Relaxed point defects in Zr4N3 (C2/m)

Each is one defect in a periodic cell, named by the atoms that it adds and removes. Nearby atoms may have rearranged, and its site needn't be the most stable one. Unless it was free, the lattice is the bulk crystal's, which may come from another functional.

O in place of one N atom (N26OZr36), relaxed in r2SCAN:
63
Lattice="0 -9.7845 0 -6.4404 4.8923 5.5207 -9.7371 0 -5.5073" pbc="T T T"
Zr -8.705 -6.527 -3.476
Zr -8.705 -3.257 -3.476
Zr -8.696 0 -3.45
Zr -6.43 -8.154 -2.028
Zr -11.819 -6.517 -2.017
Zr -6.435 -4.892 -2.026
Zr -11.819 -3.268 -2.017
Zr -6.43 -1.63 -2.028
Zr -11.825 0 -2.018
N -2.44 -8.153 -1.354
N -7.84 -6.522 -1.351
N -2.448 -4.892 -1.36
N -7.84 -3.263 -1.351
N -2.44 -1.632 -1.354
N -7.847 0 -1.361
N -13.244 -4.892 -1.345
N -13.231 -1.632 -1.343
N -13.231 1.632 -1.343
Zr -3.906 -6.526 -0.66
Zr -3.906 -3.258 -0.66
Zr -14.664 -3.228 -0.663
Zr -3.901 0 -0.657
Zr -14.664 3.228 -0.663
Zr -9.298 -4.892 -0.639
Zr -9.299 -1.634 -0.644
Zr -14.697 0 -0.636
Zr -9.299 1.634 -0.644
N -5.392 -8.151 0.002
N 0 -6.537 0
N -5.391 -4.892 0
N -10.786 -3.259 0.011
N 0 -3.247 0
N -5.392 -1.633 0.002
N -10.787 0 0.013
O 0 0 0
N -10.786 3.259 0.011
Zr -1.48 -4.892 0.65
Zr -1.514 -8.121 0.676
Zr -6.878 -6.527 0.658
Zr -12.276 -4.892 0.671
Zr -6.878 -3.258 0.658
Zr -1.514 -1.664 0.676
Zr -12.271 -1.634 0.674
Zr -6.88 0 0.652
Zr -12.271 1.634 0.674
N -2.946 -6.524 1.356
N -8.331 -4.892 1.374
N -13.737 -3.261 1.368
N -2.946 -3.261 1.356
N -8.337 -1.63 1.365
N -13.729 0 1.374
N -2.934 0 1.359
N -8.337 1.63 1.365
N -13.737 3.261 1.368
Zr -4.352 -4.892 2.032
Zr -9.747 -3.262 2.041
Zr -4.358 -1.624 2.03
Zr -9.743 0 2.039
Zr -4.358 1.624 2.03
Zr -9.747 3.262 2.041
Zr -7.482 -4.892 3.463
Zr -7.472 -1.635 3.489
Zr -7.472 1.635 3.489

One interstitial H atom (HN18Zr24), relaxed in r2SCAN with the lattice free:
43
Lattice="-4.3555 -4.8865 -5.5256 8.711 0 11.0511 -2.0714 9.773 11.0367" pbc="T T T"
N -2.439 -1.627 -1.361
Zr -1.481 -1.627 0.651
N -2.945 0.002 1.352
Zr 1.046 -3.256 2.033
Zr 1.034 0.005 2.039
Zr -4.351 1.631 2.03
H -0.515 1.631 2.759
Zr -2.063 0.005 3.478
N 1.905 -3.256 4.161
N 1.916 0.002 4.165
N -3.485 1.631 4.153
Zr 0.452 -1.627 4.866
Zr 0.453 1.631 4.862
Zr -4.935 3.26 4.867
N -1.034 3.262 5.529
Zr 2.874 0.002 6.177
Zr -2.521 4.888 6.161
N 1.421 1.631 6.882
Zr 5.389 -1.629 7.564
Zr 0.013 3.261 7.552
Zr 2.28 1.631 9.009
Zr -3.105 6.517 8.998
N 0.869 3.261 9.676
Zr 4.808 0.002 10.392
Zr -0.58 4.888 10.392
N 3.322 1.631 11.043
N -2.067 6.517 11.036
N 3.321 4.886 11.055
Zr 7.229 1.631 11.707
Zr 1.835 3.26 11.687
Zr 1.836 6.517 11.691
N 5.766 3.26 12.404
N 0.386 4.887 12.403
N 0.386 8.148 12.403
Zr 4.369 4.887 13.078
Zr 6.648 3.257 14.53
Zr 1.241 4.887 14.527
Zr 1.241 8.148 14.527
N 5.224 4.887 15.202
Zr 3.774 6.517 15.914
N 2.289 4.886 16.55
N 2.289 8.149 16.55
N 4.74 6.517 17.927

One interstitial C atom (CN30Zr40), relaxed in r2SCAN with the lattice free:
71
Lattice="-4.357 -8.1453 -5.5402 10.7811 0 0.0184 -21.5623 -16.2906 -0.0368" pbc="T T T"
Zr -16.629 -22.808 -4.93
Zr -22.032 -21.17 -4.935
Zr -16.637 -19.554 -4.936
Zr -11.242 -17.924 -4.891
Zr -5.86 -16.298 -4.894
Zr -11.242 -14.672 -4.891
Zr -5.856 -13.042 -4.917
Zr -0.47 -11.425 -4.898
Zr -5.848 -9.788 -4.912
Zr -0.452 -8.153 -4.85
N -18.08 -21.179 -4.206
N -12.709 -19.556 -4.2
N -18.08 -17.927 -4.214
N -12.691 -16.298 -4.184
N -7.299 -14.669 -4.196
N -1.928 -13.04 -4.181
N -7.299 -11.417 -4.187
N -1.926 -9.776 -4.189
N 3.46 -8.153 -4.167
N -1.926 -6.529 -4.189
Zr -14.116 -21.186 -3.518
Zr -19.492 -19.563 -3.538
Zr -14.104 -17.929 -3.52
Zr -8.708 -16.298 -3.524
Zr -14.104 -14.667 -3.52
Zr -8.711 -13.032 -3.519
Zr -3.335 -11.409 -3.499
Zr -8.754 -9.734 -3.506
Zr -3.354 -8.153 -3.513
Zr 2.028 -6.572 -3.488
C 0.505 -8.153 -2.776
Zr -17.229 -17.929 -2.087
Zr -11.843 -16.298 -2.063
Zr -6.448 -14.667 -2.068
Zr -11.841 -13.032 -2.068
Zr -6.436 -11.409 -2.07
Zr -1.017 -9.734 -2.063
Zr -6.417 -8.153 -2.056
Zr -1.017 -6.572 -2.063
Zr 4.345 -4.896 -2.052
Zr -1.06 -3.273 -2.05
N -13.253 -17.927 -1.392
N -18.642 -16.298 -1.422
N -13.253 -14.669 -1.392
N -7.843 -13.04 -1.388
N -13.253 -11.417 -1.401
N -7.844 -9.776 -1.38
N -2.45 -8.153 -1.384
N 2.937 -6.529 -1.362
N -2.472 -4.888 -1.382
N 2.938 -3.265 -1.37
Zr -14.692 -16.298 -0.694
Zr -9.31 -14.672 -0.697
Zr -14.696 -13.042 -0.671
Zr -9.301 -11.425 -0.671
Zr -3.922 -9.788 -0.658
Zr -9.319 -8.153 -0.719
Zr -3.922 -6.517 -0.658
Zr 1.48 -4.88 -0.653
Zr 1.471 -1.634 -0.678
Zr 6.867 -3.263 -0.634
N -10.788 -16.298 -0.032
N -16.189 -14.675 -0.04
N -10.796 -13.037 -0.03
N -5.399 -11.414 -0.017
N -10.787 -9.775 -0.026
N -5.406 -8.153 -0.016
N -0.006 -6.53 -0.008
N -5.399 -4.891 -0.017
N -0.015 -3.269 -0.012
N 5.373 -1.63 -0.003

One interstitial B atom (BN30Zr40), relaxed in r2SCAN with the lattice free:
71
Lattice="-4.3631 -8.1522 -5.5378 10.8079 0 0.0093 -21.6157 -16.3044 -0.0186" pbc="T T T"
N -15.178 -21.192 -5.539
N -9.774 -19.572 -5.537
N -15.176 -17.934 -5.517
N -9.777 -16.306 -5.538
N -4.368 -14.677 -5.508
N -9.774 -13.04 -5.537
N -4.37 -11.42 -5.53
N -4.367 -8.154 -5.529
Zr -16.66 -22.819 -4.898
Zr -22.077 -21.188 -4.898
Zr -16.666 -19.562 -4.905
Zr -11.253 -17.936 -4.856
Zr -5.862 -16.306 -4.874
Zr -11.253 -14.676 -4.856
Zr -5.858 -13.049 -4.896
Zr -0.462 -11.423 -4.879
Zr -5.852 -9.793 -4.889
Zr -0.456 -8.154 -4.851
N -18.108 -21.183 -4.179
N -12.726 -19.568 -4.176
N -18.112 -17.936 -4.187
N -7.305 -14.676 -4.178
N -1.918 -13.044 -4.166
N -7.301 -11.429 -4.17
N -1.937 -9.783 -4.179
N 3.489 -8.154 -4.156
N -1.937 -6.524 -4.179
N -12.707 -16.306 -4.15
Zr -14.14 -21.196 -3.493
Zr -19.529 -19.574 -3.509
Zr -14.116 -17.937 -3.49
Zr -8.722 -16.306 -3.514
Zr -14.116 -14.675 -3.49
Zr -8.721 -13.038 -3.5
Zr -3.332 -11.415 -3.483
Zr -8.75 -9.748 -3.492
Zr -3.348 -8.154 -3.496
Zr 2.058 -6.559 -3.482
B 0.514 -8.154 -2.76
Zr -17.28 -17.937 -2.058
Zr -11.866 -16.306 -2.025
Zr -6.472 -14.675 -2.049
Zr -11.867 -13.038 -2.039
Zr -6.448 -11.415 -2.046
Zr -1.03 -9.748 -2.038
Zr -6.432 -8.154 -2.033
Zr -1.03 -6.559 -2.038
Zr 4.36 -4.892 -2.037
Zr -1.059 -3.269 -2.029
N -13.284 -17.936 -1.361
N -18.689 -16.306 -1.399
N -13.284 -14.676 -1.361
N -7.862 -13.044 -1.363
N -13.288 -11.429 -1.369
N -7.843 -9.783 -1.351
N -2.462 -8.154 -1.365
N -2.48 -4.879 -1.36
N 2.946 -3.263 -1.354
N 2.964 -6.524 -1.341
Zr -14.727 -16.306 -0.665
Zr -9.335 -14.676 -0.683
Zr -9.319 -11.423 -0.65
Zr -9.325 -8.154 -0.678
Zr 1.473 -1.631 -0.673
Zr -14.731 -13.049 -0.643
Zr -3.928 -9.793 -0.641
Zr -3.928 -6.515 -0.641
Zr 1.489 -4.884 -0.641
Zr 6.885 -3.258 -0.625
N -16.221 -14.677 -0.031
N 5.395 -1.63 -0.013

One interstitial O atom (N30OZr40), relaxed in r2SCAN with the lattice free:
71
Lattice="-4.3514 -8.1501 -5.5355 10.7606 0 0.0236 -21.5212 -16.3002 -0.0472" pbc="T T T"
N -25.852 -24.439 -5.58
N -15.092 -21.205 -5.557
Zr -16.585 -22.822 -4.976
Zr -21.943 -21.193 -4.958
Zr -16.569 -19.552 -4.947
Zr -11.192 -17.94 -4.927
Zr -5.805 -16.304 -4.914
Zr -11.19 -14.672 -4.919
Zr -5.805 -13.039 -4.914
Zr -0.431 -11.404 -4.904
Zr -5.808 -9.792 -4.923
Zr -0.422 -8.15 -4.911
N -18.002 -21.206 -4.223
N -12.64 -19.567 -4.214
N -18.027 -17.933 -4.226
N -12.638 -16.302 -4.216
N -7.258 -14.672 -4.188
N -1.877 -13.042 -4.192
N -7.266 -11.411 -4.202
N -1.88 -9.777 -4.19
N 3.519 -8.137 -4.176
N -1.895 -6.522 -4.191
Zr -19.431 -19.567 -3.557
Zr -14.045 -21.2 -3.542
Zr -14.045 -17.933 -3.542
Zr -8.673 -16.307 -3.526
Zr -14.041 -14.672 -3.53
Zr -8.673 -13.036 -3.526
Zr -3.285 -11.411 -3.518
Zr -8.671 -9.777 -3.533
Zr -3.284 -8.143 -3.519
Zr 2.077 -6.522 -3.515
O -4.838 -6.522 -2.8
Zr -17.153 -17.933 -2.106
Zr -11.764 -16.307 -2.097
Zr -6.396 -14.672 -2.093
Zr -11.764 -13.036 -2.097
Zr -6.392 -11.411 -2.082
Zr -1.006 -9.777 -2.067
Zr -6.393 -8.143 -2.081
Zr -0.993 -6.522 -2.061
Zr 4.368 -4.9 -2.058
Zr -1.006 -3.266 -2.067
N -13.171 -17.933 -1.421
N -18.561 -16.302 -1.431
N -13.18 -14.672 -1.436
N -7.8 -13.042 -1.408
N -13.171 -11.411 -1.421
N -7.797 -9.777 -1.41
N -2.436 -8.137 -1.4
N 2.979 -6.522 -1.385
N -2.436 -4.906 -1.4
N 2.964 -3.266 -1.386
Zr -14.633 -16.304 -0.709
Zr -9.248 -14.672 -0.705
Zr -14.633 -13.039 -0.709
Zr -9.246 -11.404 -0.696
Zr -3.868 -9.792 -0.677
Zr -9.255 -8.15 -0.689
Zr 1.506 -4.893 -0.666
Zr 6.892 -3.251 -0.653
Zr 1.515 -1.639 -0.673
Zr -3.853 -6.522 -0.647
N -16.112 -14.672 -0.07
N -5.346 -8.139 -0.067
N -5.346 -4.904 -0.067
N -5.359 -11.411 -0.044
N -10.727 -9.782 -0.044
N 0.025 -6.522 -0.018
N 0.034 -3.261 -0.02
N 5.401 -1.632 -0.02
